Relaxed structures from a DFT study of an O vacancy holding one H in amorphous In-Ga-Zn oxide (In:Ga:Zn = 2:1:1)

They can include metastable forms and reference structures, such as a clean host or a free molecule. Learned potentials proposed many of the starting structures, and made any amorphous part.

A periodic cell (Ga18HIn36O98Zn18, charge +1), relaxed in r2SCAN:
171
Lattice="13.0742 0 0 0 13.0742 0 0 0 13.0742" pbc="T T T"
Zn 12.921 10.371 0.017
O 0.931 3.047 0.138
Zn 1.458 4.966 0.053
In 3.337 9.406 0.205
H 8.627 5.815 0.488
O 9.289 9.829 0.499
O 3.025 0.426 0.554
In 6.174 1.855 0.58
Zn 7.681 4.463 0.593
O 11.005 1.76 0.662
O 8.171 2.49 0.719
O 0.151 6.398 0.656
Zn 2.743 2.434 0.769
O 6.076 7.28 0.834
Ga 10.592 8.624 0.79
O 3.018 7.474 0.927
Zn 1.648 12.22 1.023
O 12.8 12.324 0.973
O 2.909 4.498 1.268
In 4.445 5.952 1.308
O 12.202 9.257 1.476
O 6.869 11.018 1.552
O 10.17 12.451 1.61
In 12.547 2.856 1.679
O 6.096 4.444 1.706
O 11.229 4.486 1.849
Ga 11.785 6.202 1.852
Zn 1.386 7.374 1.925
O 4.093 10.28 1.936
Zn 8.376 6.823 1.973
O 10.298 7.289 2.044
In 5.889 9.129 1.977
Zn 8.76 11.092 1.974
In 9.345 1.269 2.061
O 5.445 1.316 2.375
O 2.418 1.949 2.737
In 3.701 0.251 2.787
O 7.566 8.326 2.859
O 2.162 11.967 2.884
In 11.864 12.425 2.86
O 1.58 8.881 3.077
O 12.616 1.329 3.26
O 0.66 3.883 3.264
In 2.813 3.975 3.317
Zn 9.983 4.337 3.34
O 8.33 5.362 3.342
O 12.874 6.721 3.321
O 8.088 0.198 3.384
Ga 6.226 4.735 3.53
O 4.3 5.431 3.49
Ga 3.218 9.62 3.458
O 9.851 2.466 3.637
In 12.632 8.978 3.616
O 4.657 8.449 3.707
O 9.293 10.548 3.759
O 12.876 11.096 4.025
In 6.518 1.267 4.207
Ga 1.149 1.917 4.326
Ga 8.141 9.25 4.3
Ga 12.973 5.125 4.428
O 4.719 0.165 4.699
O 6.394 3.283 4.667
Ga 1.53 11.739 4.699
O 11.211 4.798 4.843
O 6.37 6.031 4.922
In 11.178 1.752 5.031
Ga 8.185 6.211 5.007
O 3.103 10.675 4.997
O 10.825 12.754 4.969
O 2.742 2.9 5.144
In 4.463 6.954 5.136
In 8.757 12.096 5.097
O 1.81 0.418 5.234
O 8.796 7.884 5.337
O 7.005 10.298 5.41
O 11.716 9.062 5.478
Zn 5.629 11.806 5.595
O 12.979 2.555 5.65
O 1.201 5.353 5.673
O 2.674 7.935 5.881
O 7.154 0.121 5.998
Zn 3.564 1.209 5.973
In 11.748 11.12 6.083
Zn 2.75 4.33 6.424
O 8.431 5.023 6.386
O 0.704 11.251 6.429
In 6.264 4.062 6.644
O 4.37 5.341 6.616
In 10.419 4.468 6.726
Zn 1.353 6.964 6.686
O 9.624 10.726 6.674
O 10.183 2.314 6.799
In 10.151 8.559 6.82
In 3.397 9.633 6.797
O 5.096 8.165 7.047
O 4.984 2.307 7.104
O 5.098 11.055 7.307
O 10.481 6.51 7.425
In 6.66 9.506 7.363
Zn 6.52 1.036 7.614
In 0.235 2.809 7.663
O 3.207 0.289 7.899
In 1.343 12.355 8.013
O 7.635 2.663 8.074
O 2.164 3.546 8.149
Zn 8.439 6.212 8.143
O 8.304 8.236 8.1
O 11.863 4.22 8.189
Ga 9.29 1.802 8.324
O 6.612 5.356 8.338
O 0.546 6.624 8.32
O 0.158 0.945 8.364
In 4.915 6.513 8.374
O 11.515 8.719 8.484
O 2.768 10.604 8.495
Zn 9.426 11.53 8.459
O 11.329 11.847 8.526
Ga 11.849 6.899 8.598
Ga 4.282 12.005 8.747
O 8.529 0.133 8.769
In 3.784 2.201 8.893
O 5.564 0.313 9.234
O 3.145 6.181 9.325
In 1.384 5.098 9.484
O 6.633 9.883 9.45
O 9.042 5.046 9.614
O 10.544 2.135 9.713
In 11.894 0.315 9.809
In 7.271 3.854 9.821
O 0.535 11.606 9.81
O 5.083 3.54 9.919
Ga 8.192 8.95 9.863
In 11.912 10.208 9.88
Ga 11.436 3.929 10.022
O 9.553 10.195 10.01
O 0.2 3.554 10.24
O 11.716 6.075 10.264
O 5.26 7.488 10.298
In 7.231 0.186 10.515
O 2.716 1.65 10.636
Zn 5.12 9.518 10.633
In 1.979 10.365 10.587
O 3.881 11.61 10.587
O 7.738 2.13 11.038
Ga 3.337 6.902 11.014
O 0.235 9.056 11.036
O 8.21 7.579 11.105
O 3.188 8.747 11.218
In 9.775 6.092 11.311
Zn 0.971 2.181 11.392
O 1.593 6.039 11.448
O 12.69 0.853 11.591
O 7.58 11.52 11.586
In 3.839 0.327 11.732
Ga 4.945 4.061 11.651
O 10.537 4.104 11.681
In 12.876 7.191 11.746
O 9.997 0.147 11.793
O 6.776 4.728 11.837
In 6.404 6.864 11.903
O 11.617 11.129 11.856
In 9.649 2.236 11.963
In 9.55 11.111 11.966
O 4.312 5.726 12.146
O 10.894 7.535 12.383
O 5.821 0.099 12.472
O 5.327 9.882 12.545
O 4.513 2.645 12.715
O 1.783 10.714 12.787
Ga 11.596 0.077 12.877
Ga 6.326 11.384 12.934

A periodic cell (Ga18HIn36O98Zn18, charge +1), relaxed in HSE06:
171
Lattice="13.0742 0 0 0 13.0742 0 0 0 13.0742" pbc="T T T"
Zn 1.459 4.98 0.052
Zn 12.908 10.418 0.068
O 0.931 3.061 0.157
In 3.358 9.397 0.179
O 3.011 0.429 0.544
H 8.596 5.815 0.496
O 9.334 9.865 0.48
In 6.155 1.78 0.58
Zn 7.649 4.435 0.606
O 0.148 6.422 0.635
O 11 1.807 0.671
O 8.134 2.453 0.718
Zn 2.753 2.449 0.777
O 6.014 7.326 0.798
Ga 10.607 8.63 0.755
O 3.013 7.484 0.908
Zn 1.669 12.195 1.014
O 12.795 12.327 0.977
O 2.892 4.537 1.297
In 4.433 5.968 1.308
O 12.208 9.244 1.48
O 6.877 11.003 1.526
O 10.174 12.497 1.648
In 12.556 2.881 1.695
O 6.09 4.519 1.742
Ga 11.795 6.221 1.834
O 11.256 4.505 1.866
Zn 1.384 7.397 1.9
O 4.092 10.237 1.922
Zn 8.409 6.824 2.015
O 10.313 7.303 2.008
In 5.89 9.129 1.985
Zn 8.775 11.089 1.956
In 9.334 1.296 2.076
O 5.437 1.289 2.383
O 2.435 1.979 2.733
In 3.674 0.279 2.826
O 7.561 8.336 2.861
O 2.186 11.955 2.871
In 11.868 12.462 2.871
O 1.577 8.869 3.093
O 12.628 1.346 3.25
O 0.659 3.87 3.293
In 2.801 3.997 3.328
O 12.865 6.723 3.313
O 8.084 0.251 3.406
Zn 10.014 4.353 3.365
O 8.364 5.372 3.373
O 4.278 5.446 3.51
Ga 3.215 9.614 3.454
O 9.897 2.475 3.628
Ga 6.188 4.755 3.558
In 12.637 8.979 3.599
O 4.66 8.462 3.731
O 9.244 10.571 3.765
O 12.873 11.104 3.996
In 6.499 1.279 4.214
Ga 1.15 1.939 4.326
Ga 8.122 9.255 4.314
Ga 12.977 5.145 4.423
O 4.727 0.167 4.713
O 6.378 3.292 4.68
Ga 1.525 11.744 4.685
O 11.238 4.783 4.877
O 6.367 6.053 4.92
In 11.179 1.762 5.046
Ga 8.181 6.213 5.023
O 3.066 10.658 4.996
O 10.824 12.771 4.952
O 2.74 2.907 5.139
In 4.458 6.962 5.145
In 8.763 12.123 5.085
O 1.845 0.424 5.166
O 8.803 7.887 5.33
O 11.706 9.065 5.441
O 7.001 10.278 5.447
O 1.23 5.37 5.632
Zn 5.653 11.811 5.617
O 12.985 2.5 5.684
O 2.689 7.935 5.906
O 7.161 0.12 5.993
Zn 3.555 1.211 5.979
In 11.738 11.112 6.021
Zn 2.743 4.325 6.43
O 8.429 5.029 6.399
O 0.657 11.333 6.412
O 4.37 5.342 6.613
In 6.244 4.055 6.656
In 10.414 4.47 6.74
Zn 1.348 6.961 6.673
O 9.666 10.745 6.656
O 10.171 2.32 6.801
In 10.153 8.556 6.804
In 3.403 9.636 6.789
O 4.976 2.313 7.125
O 5.088 8.157 7.072
O 5.082 11.044 7.31
O 10.483 6.507 7.421
In 6.64 9.49 7.379
Zn 6.525 1.043 7.613
In 0.222 2.786 7.686
O 3.178 0.297 7.905
In 1.319 12.349 8.035
O 7.642 2.657 8.088
Zn 8.419 6.206 8.142
O 8.296 8.232 8.089
O 2.146 3.54 8.152
O 11.847 4.185 8.196
Ga 9.298 1.797 8.334
O 6.587 5.331 8.335
O 0.527 6.583 8.291
O 0.169 0.948 8.432
In 4.906 6.499 8.374
O 11.506 8.717 8.45
O 2.745 10.6 8.465
Zn 9.447 11.527 8.459
Ga 11.846 6.905 8.593
O 11.331 11.856 8.6
Ga 4.251 12.006 8.734
O 8.534 0.131 8.766
In 3.776 2.204 8.902
O 5.562 0.287 9.21
O 3.148 6.16 9.329
In 1.38 5.101 9.478
O 6.631 9.862 9.453
O 9.005 5.059 9.627
O 10.552 2.122 9.726
In 7.265 3.844 9.824
O 0.552 11.589 9.82
In 11.905 0.299 9.866
O 5.097 3.501 9.947
Ga 8.191 8.931 9.855
In 11.94 10.182 9.852
Ga 11.442 3.921 10.03
O 9.531 10.181 9.996
O 0.202 3.573 10.254
O 11.705 6.073 10.252
O 5.274 7.442 10.303
In 7.21 0.186 10.482
Zn 5.126 9.463 10.622
In 1.975 10.322 10.565
O 3.82 11.627 10.559
O 2.75 1.683 10.662
O 0.297 8.957 10.852
O 7.76 2.107 11.02
Ga 3.339 6.879 11.015
O 8.207 7.569 11.107
O 3.212 8.729 11.202
In 9.778 6.092 11.298
Zn 0.984 2.201 11.398
O 1.59 6.032 11.436
O 12.748 0.833 11.621
O 7.632 11.595 11.614
In 3.796 0.29 11.73
Ga 4.951 4.047 11.667
O 10.51 4.096 11.665
In 12.881 7.192 11.717
O 10.097 0.139 11.8
O 6.774 4.717 11.842
O 11.633 10.986 11.816
In 9.645 2.222 11.943
In 6.414 6.84 11.909
In 9.592 11.115 11.927
O 4.303 5.705 12.149
O 5.784 0.083 12.444
O 10.906 7.529 12.362
O 5.313 9.925 12.504
O 4.533 2.673 12.774
O 1.77 10.667 12.782
Ga 11.627 0.168 12.931
Ga 6.342 11.383 12.913

A periodic cell (Ga18HIn36O98Zn18, charge -1), relaxed in r2SCAN:
171
Lattice="13.0742 0 0 0 13.0742 0 0 0 13.0742" pbc="T T T"
Zn 1.528 5.091 0.046
O 0.999 3.137 0.147
In 9.751 3.42 0.147
Zn 12.962 10.425 0.083
In 3.481 9.341 0.194
In 6.338 1.878 0.401
O 3.008 0.493 0.556
Zn 7.693 4.868 0.602
O 0.253 6.517 0.634
H 8.074 6.593 0.578
O 9.224 9.753 0.572
O 11.151 1.805 0.741
O 5.59 7.661 0.67
Ga 10.701 8.713 0.731
O 12.895 12.377 0.707
O 8.325 1.829 0.79
Zn 2.829 2.568 0.817
O 2.868 7.543 1.022
Zn 1.796 12.132 0.953
O 2.861 4.589 1.389
In 4.353 6.079 1.361
Ga 11.727 6.284 1.6
O 12.165 9.505 1.632
O 6.909 11.074 1.609
O 11.26 4.493 1.704
O 6.118 4.754 1.722
In 12.703 2.839 1.769
O 10.297 12.294 1.773
O 4.015 10.334 1.961
Zn 8.591 6.978 2.102
Zn 1.319 7.448 2.082
In 5.872 9.257 2.057
Zn 8.819 10.976 2.087
O 10.447 7.511 2.21
In 9.411 1.014 2.27
O 5.504 1.374 2.277
In 3.704 0.366 2.709
In 12.16 12.329 2.667
O 2.391 2.041 2.773
O 7.494 8.332 2.882
O 2.08 12.112 2.881
O 12.83 6.759 3.244
O 12.706 1.215 3.319
O 0.577 3.888 3.306
O 1.485 8.951 3.275
In 2.699 4.092 3.44
Zn 10.111 4.316 3.356
O 8.557 5.433 3.357
Ga 6.098 4.761 3.549
Ga 3.187 9.588 3.486
O 8.108 0.164 3.621
O 10.123 2.425 3.585
O 4.259 5.457 3.573
O 4.603 8.4 3.646
In 12.465 8.998 3.669
O 9.193 10.526 3.929
O 12.884 11.158 4.136
In 6.471 1.274 4.177
Ga 1.174 1.873 4.416
Ga 12.981 5.244 4.381
Ga 7.974 9.252 4.357
O 4.649 0.236 4.642
O 6.379 3.304 4.656
Ga 1.596 11.73 4.724
O 11.26 4.899 4.869
O 6.411 6.062 4.86
Ga 8.223 6.178 5.006
O 3.234 10.729 4.986
In 11.22 1.591 5.125
O 2.73 2.882 5.203
In 4.544 7.007 5.186
O 1.808 0.387 5.345
O 1.474 5.444 5.332
O 6.677 10.248 5.26
In 8.645 12.045 5.301
O 8.655 7.897 5.398
O 10.689 12.675 5.426
O 11.503 9.207 5.494
Zn 5.451 11.791 5.524
O 12.977 2.535 5.714
O 2.771 8.008 5.909
Zn 3.576 1.22 6.021
O 6.992 0.109 6.054
In 11.887 11.146 6.228
Zn 2.835 4.35 6.434
O 8.411 4.969 6.38
O 0.871 11.125 6.467
O 4.44 5.377 6.636
Zn 1.473 6.939 6.581
O 10.031 2.324 6.698
In 6.325 4.039 6.682
In 10.419 4.435 6.7
In 3.487 9.684 6.842
In 9.991 8.583 6.854
O 8.838 10.542 6.951
O 4.998 2.341 7.127
O 5.201 8.23 7.094
O 10.428 6.485 7.388
In 6.789 9.652 7.354
O 5.112 11.124 7.366
Zn 6.499 1.014 7.676
In 0.273 2.776 7.75
O 3.213 0.342 7.938
O 0.456 6.377 8.002
In 1.391 12.329 8.04
O 2.198 3.598 8.123
O 0.075 0.828 8.226
O 7.613 2.642 8.192
O 11.78 4.13 8.21
Zn 8.467 6.126 8.196
O 8.265 8.104 8.184
Ga 9.279 1.779 8.287
O 11.571 8.742 8.25
O 11.308 11.636 8.338
O 6.641 5.32 8.371
In 4.999 6.549 8.406
Ga 11.86 6.927 8.466
O 2.777 10.636 8.524
Zn 9.366 11.512 8.566
O 8.52 0.142 8.844
Ga 4.298 12.074 8.802
In 3.84 2.283 8.92
O 3.117 6.369 9.232
O 5.564 0.359 9.316
In 1.399 5.182 9.433
O 6.705 9.922 9.497
O 10.612 1.944 9.57
O 9.032 4.967 9.693
In 11.902 0.169 9.764
In 11.945 10.019 9.822
O 4.99 3.735 9.938
Ga 8.224 8.905 9.865
O 0.424 11.577 9.863
Ga 11.441 3.58 9.987
In 7.228 3.854 9.954
O 9.613 10.128 10.013
O 0.276 3.522 10.066
O 11.701 6.48 10.221
O 5.34 7.453 10.348
O 0.518 8.826 10.489
In 7.272 0.318 10.615
O 2.799 1.753 10.648
Zn 5.194 9.492 10.628
In 2.006 10.348 10.569
O 3.752 11.72 10.594
Ga 3.351 6.923 10.985
O 8.343 7.617 11.175
O 3.304 8.769 11.219
O 7.277 2.237 11.319
In 9.901 6.067 11.253
O 12.869 1.025 11.412
Zn 1.109 2.359 11.393
O 1.561 6.071 11.373
O 10.714 12.636 11.512
O 10.89 4.174 11.617
In 3.864 0.399 11.748
Ga 4.902 4.154 11.71
In 12.902 7.345 11.737
O 7.818 11.729 11.744
O 6.673 4.918 11.873
In 6.508 7.025 12.014
O 11.549 9.783 12.026
In 9.7 10.927 12.008
O 4.107 5.73 12.213
O 5.786 0.07 12.469
O 5.364 10.075 12.469
Ga 11.796 0.425 12.734
O 4.541 2.727 12.795
O 10.984 7.109 12.794
O 1.795 10.591 12.788
Ga 6.45 11.457 12.96

A periodic cell (Ga18HIn36O98Zn18, charge -1), relaxed in HSE06:
171
Lattice="13.0742 0 0 0 13.0742 0 0 0 13.0742" pbc="T T T"
Zn 1.534 5.093 0.046
In 9.747 3.404 0.138
Zn 12.96 10.437 0.075
O 1.009 3.137 0.153
In 3.472 9.342 0.176
In 6.333 1.828 0.402
O 3.015 0.488 0.552
Zn 7.681 4.843 0.636
O 0.251 6.523 0.624
H 8.085 6.577 0.565
O 9.265 9.782 0.558
O 11.166 1.819 0.728
O 5.609 7.644 0.659
Ga 10.722 8.715 0.695
O 12.889 12.38 0.719
O 8.315 1.798 0.778
Zn 2.842 2.569 0.818
O 2.884 7.55 1.019
Zn 1.799 12.133 0.953
In 4.353 6.08 1.35
O 2.86 4.606 1.401
Ga 11.743 6.292 1.609
O 12.201 9.457 1.609
O 6.905 11.042 1.579
O 11.289 4.504 1.712
In 12.707 2.857 1.762
O 6.105 4.782 1.756
O 10.292 12.32 1.827
In 5.864 9.234 2.047
O 4.018 10.292 1.951
Zn 8.593 6.993 2.114
Zn 1.313 7.473 2.057
Zn 8.819 10.964 2.082
O 10.45 7.511 2.16
In 9.385 1.025 2.278
O 5.511 1.345 2.285
In 3.704 0.376 2.723
In 12.16 12.378 2.671
O 2.418 2.051 2.769
O 7.496 8.357 2.881
O 2.116 12.104 2.874
O 12.823 6.762 3.246
O 12.717 1.243 3.299
O 0.589 3.877 3.319
O 1.491 8.939 3.291
In 2.701 4.088 3.432
Zn 10.125 4.319 3.352
O 8.584 5.451 3.368
Ga 3.192 9.581 3.489
O 10.131 2.421 3.574
Ga 6.056 4.766 3.574
O 4.236 5.46 3.592
O 8.104 0.209 3.654
O 4.606 8.398 3.662
In 12.485 9.027 3.66
O 9.141 10.55 3.941
O 12.888 11.179 4.107
In 6.457 1.282 4.189
Ga 1.169 1.89 4.408
Ga 12.981 5.247 4.372
Ga 7.951 9.258 4.375
O 4.658 0.236 4.652
O 6.362 3.308 4.675
Ga 1.599 11.742 4.714
O 11.277 4.867 4.878
O 6.408 6.074 4.856
Ga 8.218 6.18 5.007
O 3.207 10.713 4.992
In 11.201 1.612 5.128
O 2.721 2.896 5.194
In 4.544 7.012 5.196
O 1.827 0.402 5.302
O 6.647 10.215 5.291
In 8.652 12.066 5.304
O 1.443 5.448 5.359
O 8.664 7.899 5.389
O 10.687 12.697 5.439
O 11.504 9.241 5.476
Zn 5.475 11.8 5.551
O 12.97 2.491 5.726
O 2.791 8.005 5.94
Zn 3.566 1.227 6.019
O 6.995 0.102 6.063
In 11.879 11.169 6.221
Zn 2.828 4.354 6.433
O 8.413 4.982 6.388
O 0.842 11.186 6.456
O 4.44 5.379 6.634
Zn 1.459 6.95 6.574
O 10.03 2.346 6.703
In 6.312 4.036 6.696
In 10.423 4.45 6.704
In 9.997 8.587 6.837
In 3.501 9.685 6.842
O 8.836 10.545 6.941
O 4.989 2.347 7.148
O 5.203 8.223 7.121
O 10.446 6.492 7.372
In 6.788 9.641 7.364
O 5.101 11.114 7.38
Zn 6.499 1.021 7.684
In 0.268 2.764 7.746
O 3.201 0.344 7.948
O 0.47 6.418 8.033
O 2.181 3.592 8.121
In 1.388 12.319 8.058
O 7.619 2.643 8.197
O 11.791 4.121 8.202
Zn 8.447 6.126 8.187
O 8.28 8.105 8.173
O 0.11 0.836 8.273
Ga 9.285 1.785 8.29
O 11.552 8.749 8.254
O 11.314 11.647 8.339
O 6.619 5.307 8.369
In 4.992 6.543 8.407
Ga 11.86 6.939 8.464
O 2.757 10.622 8.509
Zn 9.372 11.513 8.554
O 8.533 0.15 8.85
Ga 4.287 12.079 8.8
In 3.828 2.289 8.929
O 3.134 6.323 9.248
O 5.574 0.332 9.311
In 1.393 5.182 9.425
O 6.706 9.887 9.492
O 10.635 1.944 9.553
O 8.996 4.989 9.697
In 11.909 0.167 9.771
In 11.942 10.019 9.821
Ga 8.236 8.897 9.855
O 0.422 11.555 9.858
Ga 11.456 3.578 9.983
O 5.004 3.702 9.957
In 7.225 3.844 9.959
O 9.607 10.133 10.011
O 0.278 3.536 10.077
O 11.698 6.463 10.206
O 5.34 7.419 10.366
O 0.497 8.826 10.507
In 7.27 0.316 10.603
Zn 5.199 9.444 10.626
In 1.999 10.326 10.557
O 3.707 11.731 10.573
O 2.83 1.77 10.672
Ga 3.357 6.899 10.99
In 9.905 6.071 11.235
O 8.343 7.612 11.166
O 3.293 8.749 11.207
O 7.28 2.221 11.306
O 12.89 1.001 11.413
Zn 1.11 2.353 11.389
O 1.556 6.064 11.362
O 10.716 12.653 11.519
O 10.848 4.166 11.592
In 3.846 0.37 11.748
Ga 4.916 4.138 11.722
In 12.904 7.316 11.716
O 7.814 11.74 11.736
O 6.675 4.908 11.884
In 6.53 7.002 12.014
O 11.542 9.825 12.008
In 9.698 10.947 11.988
O 4.09 5.699 12.217
O 5.34 10.076 12.447
O 5.766 0.051 12.456
Ga 11.806 0.433 12.734
O 10.995 7.126 12.746
O 4.57 2.737 12.834
O 1.8 10.591 12.776
Ga 6.442 11.441 12.941

A periodic cell (Ga18HIn36O98Zn18, charge +1), relaxed in r2SCAN:
171
Lattice="13.0742 0 0 0 13.0742 0 0 0 13.0742" pbc="T T T"
O 0.937 3.052 0.126
Zn 1.459 4.98 0.054
Zn 12.899 10.38 0.086
In 3.353 9.431 0.212
Zn 7.8 4.637 0.509
O 9.259 9.853 0.5
O 3.014 0.442 0.573
In 6.198 2.005 0.618
O 11.084 1.758 0.685
O 8.235 2.516 0.699
H 10.867 4.391 0.717
O 0.172 6.443 0.652
Zn 2.754 2.459 0.767
Ga 10.549 8.645 0.797
O 6.087 7.282 0.856
O 3.045 7.493 0.929
Zn 1.657 12.213 1.046
O 12.801 12.326 0.997
O 2.898 4.502 1.277
In 4.451 5.941 1.301
O 12.156 9.257 1.53
O 11.239 4.518 1.621
O 6.853 11.072 1.595
O 10.164 12.453 1.626
In 12.661 2.717 1.736
O 6.153 4.417 1.653
Ga 11.797 6.329 1.816
Zn 8.266 6.81 1.859
Zn 1.407 7.421 1.902
In 9.359 1.282 2.037
O 10.225 7.255 1.995
In 5.888 9.157 1.984
O 4.077 10.293 1.964
Zn 8.749 11.102 1.981
O 5.441 1.361 2.38
In 3.7 0.286 2.769
O 2.356 1.97 2.754
O 7.579 8.356 2.837
O 2.155 12.013 2.919
In 11.844 12.394 2.885
O 1.574 8.876 3.106
O 0.576 3.985 3.159
O 12.705 1.254 3.333
In 2.737 4.011 3.332
Zn 9.933 4.363 3.333
O 8.33 5.387 3.319
O 12.811 6.754 3.322
O 8.149 0.306 3.45
O 10.131 2.509 3.486
Ga 6.225 4.718 3.496
O 4.302 5.401 3.476
Ga 3.224 9.602 3.483
O 4.657 8.434 3.709
In 12.629 8.993 3.662
O 9.283 10.579 3.77
O 12.885 11.095 4.052
In 6.497 1.274 4.221
Ga 8.133 9.266 4.295
Ga 1.195 1.849 4.412
Ga 12.963 5.159 4.42
O 4.709 0.16 4.687
O 6.43 3.293 4.662
Ga 1.54 11.721 4.726
O 11.188 4.856 4.786
O 6.364 6.039 4.874
In 11.229 1.737 5.047
Ga 8.17 6.24 4.989
O 3.111 10.66 5.017
O 10.836 12.753 4.996
O 2.746 2.89 5.142
In 4.467 6.943 5.142
In 8.756 12.113 5.121
O 1.829 0.381 5.342
O 8.788 7.903 5.335
O 6.989 10.3 5.409
O 1.295 5.39 5.543
O 11.702 9.075 5.513
Zn 5.613 11.797 5.596
O 13.008 2.619 5.657
O 2.686 7.93 5.907
O 7.132 0.113 6.007
Zn 3.602 1.198 6.002
In 11.746 11.129 6.143
Zn 2.778 4.323 6.423
O 8.415 5.03 6.356
O 0.713 11.214 6.454
In 6.301 4.07 6.645
O 4.402 5.334 6.631
In 10.395 4.473 6.679
Zn 1.359 6.946 6.685
O 9.603 10.738 6.687
O 10.148 2.316 6.753
In 10.127 8.567 6.837
In 3.405 9.628 6.83
O 4.995 2.309 7.094
O 5.106 8.162 7.063
O 5.096 11.063 7.322
O 10.437 6.504 7.433
In 6.661 9.517 7.373
Zn 6.529 1.037 7.625
In 0.209 2.842 7.714
O 3.215 0.299 7.922
In 1.354 12.369 8.004
O 7.635 2.684 8.062
O 2.163 3.568 8.137
O 8.301 8.249 8.11
O 11.798 4.229 8.165
Zn 8.494 6.203 8.218
O 0.12 0.94 8.305
Ga 9.292 1.826 8.32
O 0.487 6.55 8.266
O 6.66 5.38 8.355
In 4.941 6.512 8.396
O 11.49 8.699 8.502
O 2.781 10.618 8.522
Zn 9.416 11.554 8.467
O 11.33 11.844 8.508
Ga 11.805 6.875 8.621
O 8.526 0.159 8.771
Ga 4.283 12.011 8.778
In 3.781 2.211 8.885
O 5.565 0.327 9.244
O 3.129 6.252 9.309
In 1.404 5.114 9.489
O 6.632 9.905 9.464
O 10.538 2.165 9.714
O 9.107 4.997 9.704
In 11.903 0.321 9.796
In 7.271 3.86 9.825
O 0.529 11.627 9.803
O 5.056 3.573 9.88
Ga 8.201 8.976 9.866
In 11.919 10.205 9.876
Ga 11.378 4.013 10.028
O 9.553 10.233 10.013
O 0.17 3.561 10.172
O 11.663 6.059 10.293
O 5.268 7.48 10.333
In 7.217 0.2 10.53
O 2.715 1.696 10.639
In 1.978 10.397 10.605
O 3.857 11.67 10.623
Zn 5.153 9.513 10.672
O 0.274 9.033 10.947
O 7.748 2.137 11.02
Ga 3.35 6.933 11.018
O 8.213 7.61 11.092
O 3.214 8.782 11.23
Zn 0.957 2.222 11.367
O 1.587 6.048 11.444
In 9.679 6.041 11.528
O 12.739 0.834 11.572
Ga 4.905 4.072 11.62
O 7.588 11.563 11.626
In 12.866 7.206 11.71
O 10.054 0.156 11.79
In 3.865 0.401 11.754
O 10.636 4.07 11.812
O 6.725 4.705 11.797
In 9.646 2.231 11.943
In 6.448 6.848 11.919
O 11.63 11.088 11.873
In 9.561 11.132 11.97
O 4.276 5.726 12.153
O 10.921 7.561 12.407
O 5.84 0.174 12.512
O 5.34 9.937 12.579
O 4.495 2.654 12.699
O 1.752 10.694 12.822
Ga 11.644 0.096 12.87
Ga 6.324 11.457 12.973
